Relaxed structures from a DFT study of MoH2Cp adsorbed on Si-terminated tetragonal MoSi2(112)

They can include metastable forms and reference structures, such as a clean host or a free molecule. Learned potentials proposed many of the starting structures, and made any amorphous part.

A slab (C5H7Mo25Si60), relaxed in rev-vdW-DF2 with the first 48 atoms held:
97
Lattice="12.8556 0 0 -3.222 9.6417 0 0 0 25" pbc="T T F"
Si 3.178 3.18 6
Si 9.606 3.18 6
Si -0.039 6.394 6
Si 6.389 6.394 6
Si 3.172 9.608 6
Si 9.6 9.608 6
Si 5.609 2.397 6.673
Si 12.036 2.397 6.673
Si 2.392 5.611 6.673
Si 8.82 5.611 6.673
Si -0.825 8.825 6.673
Si 5.603 8.825 6.673
Mo 1.581 1.583 7.321
Mo 8.009 1.583 7.321
Mo 4.793 4.797 7.321
Mo 11.22 4.797 7.321
Mo 1.576 8.011 7.321
Mo 8.004 8.011 7.321
Si 3.982 0.769 7.968
Si 10.41 0.769 7.968
Si 0.765 3.983 7.968
Si 7.193 3.983 7.968
Si 3.977 7.197 7.968
Si 10.404 7.197 7.968
Si 3.196 3.199 8.641
Si 9.624 3.199 8.641
Si -0.02 6.413 8.641
Si 6.407 6.413 8.641
Si 3.191 9.627 8.641
Si 9.619 9.627 8.641
Mo 5.597 2.385 9.289
Mo 12.024 2.385 9.289
Mo 2.38 5.599 9.289
Mo 8.808 5.599 9.289
Mo -0.836 8.813 9.289
Mo 5.591 8.813 9.289
Si 1.57 1.571 9.937
Si 7.997 1.571 9.937
Si 4.781 4.785 9.937
Si 11.209 4.785 9.937
Si 1.564 7.999 9.937
Si 7.992 7.999 9.937
Si 4 0.787 10.609
Si 10.428 0.787 10.609
Si 0.784 4.001 10.609
Si 7.212 4.001 10.609
Si 3.995 7.215 10.609
Si 10.423 7.215 10.609
Mo -0.031 6.4 11.235
Mo 3.184 3.215 11.274
Mo 9.623 3.189 11.257
Mo 6.411 6.4 11.252
Mo 3.179 9.608 11.258
Mo 9.615 9.626 11.283
Si 12.035 2.409 11.844
Si 8.82 5.61 11.847
Si -0.825 8.828 11.849
Si 5.598 8.82 11.838
Si 5.597 2.407 11.873
Si 2.409 5.607 11.868
Si 1.573 8.011 12.563
Si 11.222 4.785 12.713
Si 8 7.992 12.743
Si 1.593 1.579 12.754
Si 7.993 1.569 12.751
Si 4.791 4.79 12.799
Mo 4 0.809 13.129
Mo 10.434 0.808 13.172
Mo 0.799 4.028 13.189
Mo 7.237 3.999 13.159
Mo -2.417 7.229 13.174
Mo 4.036 7.225 13.177
Si -0.052 6.393 13.836
Si 3.212 3.153 13.878
Si 9.622 3.156 13.855
Si 6.424 6.351 13.854
Si 3.13 9.544 13.873
Si 9.617 9.594 13.877
Si -0.687 2.385 14.307
Si 8.977 5.547 14.312
Si 5.742 8.779 14.295
Si -0.704 8.773 14.392
Si 5.872 2.217 14.464
Si 2.29 5.797 14.461
Mo 1.501 8.051 15.062
H 1.926 6.368 16.002
H -0.154 8.302 15.964
C 5.851 1.77 16.419
H 8.124 1.8 16.623
C 4.938 0.645 16.748
H 3.858 0.755 16.817
C 7.198 1.242 16.759
H 5.562 2.724 16.892
C 2.464 9.202 17.194
C 3.87 9.587 17.173
H 4.696 8.932 17.448
H 2.066 8.331 17.716

A slab (C5H7Mo25Si60), relaxed in rev-vdW-DF2 with the first 48 atoms held:
97
Lattice="12.8556 0 0 -3.222 9.6417 0 0 0 25" pbc="T T F"
Si 3.178 3.18 6
Si 9.606 3.18 6
Si -0.039 6.394 6
Si 6.389 6.394 6
Si 3.172 9.608 6
Si 9.6 9.608 6
Si 5.609 2.397 6.673
Si 12.036 2.397 6.673
Si 2.392 5.611 6.673
Si 8.82 5.611 6.673
Si -0.825 8.825 6.673
Si 5.603 8.825 6.673
Mo 1.581 1.583 7.321
Mo 8.009 1.583 7.321
Mo 4.793 4.797 7.321
Mo 11.22 4.797 7.321
Mo 1.576 8.011 7.321
Mo 8.004 8.011 7.321
Si 3.982 0.769 7.968
Si 10.41 0.769 7.968
Si 0.765 3.983 7.968
Si 7.193 3.983 7.968
Si 3.977 7.197 7.968
Si 10.404 7.197 7.968
Si 3.196 3.199 8.641
Si 9.624 3.199 8.641
Si -0.02 6.413 8.641
Si 6.407 6.413 8.641
Si 3.191 9.627 8.641
Si 9.619 9.627 8.641
Mo 5.597 2.385 9.289
Mo 12.024 2.385 9.289
Mo 2.38 5.599 9.289
Mo 8.808 5.599 9.289
Mo -0.836 8.813 9.289
Mo 5.591 8.813 9.289
Si 1.57 1.571 9.937
Si 7.997 1.571 9.937
Si 4.781 4.785 9.937
Si 11.209 4.785 9.937
Si 1.564 7.999 9.937
Si 7.992 7.999 9.937
Si 4 0.787 10.609
Si 10.428 0.787 10.609
Si 0.784 4.001 10.609
Si 7.212 4.001 10.609
Si 3.995 7.215 10.609
Si 10.423 7.215 10.609
Mo 3.187 3.195 11.284
Mo 9.612 3.185 11.259
Mo -0.028 6.406 11.255
Mo 6.399 6.399 11.259
Mo 3.175 9.614 11.287
Mo 9.62 9.623 11.291
Si 2.396 5.612 11.85
Si 8.811 5.612 11.849
Si -0.821 8.82 11.824
Si 5.59 2.407 11.865
Si 12.037 2.395 11.858
Si 5.606 8.818 11.863
Si 1.569 8.013 12.621
Si 1.593 1.601 12.742
Si 8.049 1.605 12.671
Si 11.197 4.767 12.698
Si 7.996 7.996 12.742
Si 4.798 4.788 12.759
Mo 10.434 7.21 13.145
Mo 4.033 0.788 13.221
Mo 10.448 0.81 13.178
Mo 0.795 4.032 13.173
Mo 7.242 4.033 13.17
Mo 3.997 7.235 13.184
Si -0.084 6.359 13.827
Si 3.232 3.189 13.897
Si 9.623 3.18 13.867
Si 6.412 6.391 13.854
Si 3.262 9.619 13.906
Si 9.607 9.639 13.886
Si 8.958 5.592 14.349
Si 2.412 5.67 14.332
Si -0.851 8.848 14.263
Si 5.846 2.347 14.354
Si -0.773 2.48 14.358
Si 5.774 8.776 14.368
H 4.29 0.22 15.04
Mo 1.357 8.028 15.31
H 2.876 8.932 15.445
H -0.415 5.929 16.66
C 0.233 6.772 16.897
C -0.179 8.141 17.025
H -1.205 8.502 16.978
C 1.624 6.692 17.221
H 2.215 5.782 17.282
C 0.974 8.908 17.394
C 2.08 8.007 17.516
H 4.22 0.337 17.58
H 3.095 8.282 17.791

A slab (C5H7Mo25Si60), relaxed in rev-vdW-DF2 with the first 48 atoms held:
97
Lattice="12.8556 0 0 -3.222 9.6417 0 0 0 25" pbc="T T F"
Si 3.178 3.18 6
Si 9.606 3.18 6
Si -0.039 6.394 6
Si 6.389 6.394 6
Si 3.172 9.608 6
Si 9.6 9.608 6
Si 5.609 2.397 6.673
Si 12.036 2.397 6.673
Si 2.392 5.611 6.673
Si 8.82 5.611 6.673
Si -0.825 8.825 6.673
Si 5.603 8.825 6.673
Mo 1.581 1.583 7.321
Mo 8.009 1.583 7.321
Mo 4.793 4.797 7.321
Mo 11.22 4.797 7.321
Mo 1.576 8.011 7.321
Mo 8.004 8.011 7.321
Si 3.982 0.769 7.968
Si 10.41 0.769 7.968
Si 0.765 3.983 7.968
Si 7.193 3.983 7.968
Si 3.977 7.197 7.968
Si 10.404 7.197 7.968
Si 3.196 3.199 8.641
Si 9.624 3.199 8.641
Si -0.02 6.413 8.641
Si 6.407 6.413 8.641
Si 3.191 9.627 8.641
Si 9.619 9.627 8.641
Mo 5.597 2.385 9.289
Mo 12.024 2.385 9.289
Mo 2.38 5.599 9.289
Mo 8.808 5.599 9.289
Mo -0.836 8.813 9.289
Mo 5.591 8.813 9.289
Si 1.57 1.571 9.937
Si 7.997 1.571 9.937
Si 4.781 4.785 9.937
Si 11.209 4.785 9.937
Si 1.564 7.999 9.937
Si 7.992 7.999 9.937
Si 4 0.787 10.609
Si 10.428 0.787 10.609
Si 0.784 4.001 10.609
Si 7.212 4.001 10.609
Si 3.995 7.215 10.609
Si 10.423 7.215 10.609
Mo 3.181 3.203 11.238
Mo 9.614 3.187 11.26
Mo -0.025 6.401 11.254
Mo 6.405 6.4 11.257
Mo 3.185 9.613 11.284
Mo 9.619 9.624 11.286
Si 5.588 2.412 11.833
Si 12.035 2.406 11.85
Si 8.812 5.617 11.845
Si -0.816 8.818 11.837
Si 2.394 5.608 11.884
Si 5.604 8.812 11.851
Si 1.578 7.993 12.612
Si 1.594 1.581 12.708
Si 8.025 1.578 12.694
Si 11.215 4.769 12.703
Si 4.779 4.786 12.783
Si 8.001 7.995 12.76
Mo 4.018 0.803 13.144
Mo 10.447 0.811 13.186
Mo 0.811 4.032 13.191
Mo 7.234 4.026 13.17
Mo -2.411 7.219 13.16
Mo 4.003 7.223 13.2
Si 3.211 3.13 13.816
Si 9.632 3.156 13.86
Si -0.063 6.37 13.861
Si 6.421 6.387 13.859
Si 9.635 9.604 13.879
Si 3.176 9.559 13.957
Si 5.827 2.305 14.275
Si -0.647 2.388 14.326
Si 9.028 5.535 14.322
Si -0.738 8.815 14.304
Si 5.714 8.808 14.316
Si 2.714 5.486 14.566
Mo 1.518 8.146 15.231
H 1.322 6.438 15.304
H 2.996 5.1 16.005
H 6.693 0.27 16.827
H 4.092 1.026 16.804
C 4.463 0.019 16.977
C 2.611 9.258 16.96
C 2.654 7.852 17.212
H 3.547 7.234 17.257
C 0.436 8.514 17.271
C 1.31 7.4 17.414
H -0.643 8.504 17.407
H 1.012 6.379 17.644

A slab (C5H7Mo25Si60), relaxed in rev-vdW-DF2 with the first 48 atoms held:
97
Lattice="12.8556 0 0 -3.222 9.6417 0 0 0 25" pbc="T T F"
Si 3.178 3.18 6
Si 9.606 3.18 6
Si -0.039 6.394 6
Si 6.389 6.394 6
Si 3.172 9.608 6
Si 9.6 9.608 6
Si 5.609 2.397 6.673
Si 12.036 2.397 6.673
Si 2.392 5.611 6.673
Si 8.82 5.611 6.673
Si -0.825 8.825 6.673
Si 5.603 8.825 6.673
Mo 1.581 1.583 7.321
Mo 8.009 1.583 7.321
Mo 4.793 4.797 7.321
Mo 11.22 4.797 7.321
Mo 1.576 8.011 7.321
Mo 8.004 8.011 7.321
Si 3.982 0.769 7.968
Si 10.41 0.769 7.968
Si 0.765 3.983 7.968
Si 7.193 3.983 7.968
Si 3.977 7.197 7.968
Si 10.404 7.197 7.968
Si 3.196 3.199 8.641
Si 9.624 3.199 8.641
Si -0.02 6.413 8.641
Si 6.407 6.413 8.641
Si 3.191 9.627 8.641
Si 9.619 9.627 8.641
Mo 5.597 2.385 9.289
Mo 12.024 2.385 9.289
Mo 2.38 5.599 9.289
Mo 8.808 5.599 9.289
Mo -0.836 8.813 9.289
Mo 5.591 8.813 9.289
Si 1.57 1.571 9.937
Si 7.997 1.571 9.937
Si 4.781 4.785 9.937
Si 11.209 4.785 9.937
Si 1.564 7.999 9.937
Si 7.992 7.999 9.937
Si 4 0.787 10.609
Si 10.428 0.787 10.609
Si 0.784 4.001 10.609
Si 7.212 4.001 10.609
Si 3.995 7.215 10.609
Si 10.423 7.215 10.609
Mo 9.624 9.608 11.249
Mo 3.195 3.191 11.253
Mo 9.613 3.191 11.296
Mo -0.035 6.403 11.253
Mo 6.401 6.411 11.286
Mo 3.181 9.624 11.261
Si 12.035 2.388 11.846
Si 2.389 5.62 11.845
Si -0.821 8.83 11.84
Si 5.606 8.822 11.834
Si 5.607 2.396 11.892
Si 8.785 5.624 11.856
Si 8.014 1.579 12.597
Si 1.578 1.558 12.727
Si -1.598 4.799 12.667
Si 1.576 7.998 12.725
Si 4.804 4.774 12.771
Si 8.011 8.002 12.761
Mo 4.011 0.808 13.17
Mo 10.475 0.799 13.153
Mo 0.797 4.027 13.161
Mo 7.215 3.991 13.241
Mo -2.398 7.243 13.17
Mo 3.993 7.234 13.162
Si 3.172 3.146 13.825
Si 0.003 6.37 13.851
Si 6.414 6.386 13.895
Si 3.174 9.621 13.889
Si 9.637 9.588 13.851
Si 9.692 3.097 13.988
Si -0.618 2.329 14.318
Si 2.582 5.546 14.326
Si 9.146 5.469 14.284
Si -0.611 8.753 14.315
Si 5.637 8.858 14.277
Si 5.646 2.35 14.574
H 7.32 3.25 14.972
Mo 8.153 1.526 15.17
H 5.187 2.695 15.964
H 10.588 0.763 16.821
C 9.567 1.105 16.968
H 9.788 3.339 17.037
C 8.412 0.264 17.113
C 9.145 2.462 17.066
C 7.727 2.462 17.249
H 5.191 8.819 17.162
C 7.274 1.108 17.279
H 6.248 0.78 17.424
H 7.098 3.342 17.358

A slab (C5H7Mo25Si60), relaxed in rev-vdW-DF2 with the first 48 atoms held:
97
Lattice="12.8556 0 0 -3.222 9.6417 0 0 0 25" pbc="T T F"
Si 3.178 3.18 6
Si 9.606 3.18 6
Si -0.039 6.394 6
Si 6.389 6.394 6
Si 3.172 9.608 6
Si 9.6 9.608 6
Si 5.609 2.397 6.673
Si 12.036 2.397 6.673
Si 2.392 5.611 6.673
Si 8.82 5.611 6.673
Si -0.825 8.825 6.673
Si 5.603 8.825 6.673
Mo 1.581 1.583 7.321
Mo 8.009 1.583 7.321
Mo 4.793 4.797 7.321
Mo 11.22 4.797 7.321
Mo 1.576 8.011 7.321
Mo 8.004 8.011 7.321
Si 3.982 0.769 7.968
Si 10.41 0.769 7.968
Si 0.765 3.983 7.968
Si 7.193 3.983 7.968
Si 3.977 7.197 7.968
Si 10.404 7.197 7.968
Si 3.196 3.199 8.641
Si 9.624 3.199 8.641
Si -0.02 6.413 8.641
Si 6.407 6.413 8.641
Si 3.191 9.627 8.641
Si 9.619 9.627 8.641
Mo 5.597 2.385 9.289
Mo 12.024 2.385 9.289
Mo 2.38 5.599 9.289
Mo 8.808 5.599 9.289
Mo -0.836 8.813 9.289
Mo 5.591 8.813 9.289
Si 1.57 1.571 9.937
Si 7.997 1.571 9.937
Si 4.781 4.785 9.937
Si 11.209 4.785 9.937
Si 1.564 7.999 9.937
Si 7.992 7.999 9.937
Si 4 0.787 10.609
Si 10.428 0.787 10.609
Si 0.784 4.001 10.609
Si 7.212 4.001 10.609
Si 3.995 7.215 10.609
Si 10.423 7.215 10.609
Mo 3.19 3.219 11.325
Mo 9.612 3.184 11.258
Mo -0.027 6.402 11.264
Mo 6.397 6.398 11.262
Mo 3.19 9.602 11.291
Mo 9.615 9.614 11.283
Si 8.823 5.617 11.85
Si 2.333 5.671 11.816
Si -0.816 8.815 11.838
Si 5.599 2.386 11.854
Si 12.027 2.396 11.854
Si 5.605 8.809 11.868
Si 4.91 4.785 12.61
Si 1.563 8.003 12.637
Si 1.56 1.55 12.656
Si 8.042 1.575 12.692
Si 11.209 4.76 12.7
Si 8.013 7.988 12.764
Mo 4.032 0.774 13.143
Mo 10.452 0.802 13.182
Mo 0.786 4.002 13.168
Mo 7.257 4.032 13.168
Mo -2.396 7.21 13.162
Mo 4.003 7.224 13.241
Si 9.647 3.153 13.862
Si -0.047 6.333 13.894
Si 6.448 6.385 13.872
Si -3.209 9.61 13.887
Si 3.199 9.598 13.938
Si 3.116 2.868 14.011
Si 2.935 5.13 14.08
Si 5.899 2.312 14.308
Si 9.055 5.526 14.346
Si -0.759 8.804 14.312
Si -0.69 2.389 14.353
Si 5.786 8.783 14.365
H 2.921 7.053 14.964
H 0.961 6.578 15.329
Mo 1.528 8.237 15.271
H 4.259 1.214 16.699
H 6.801 0.267 16.818
C 4.551 0.19 16.915
C 2.669 9.329 16.956
C 2.6 7.942 17.301
C 0.437 8.76 17.253
H 3.448 7.271 17.414
H -0.64 8.835 17.377
C 1.23 7.597 17.488
H 0.853 6.615 17.763
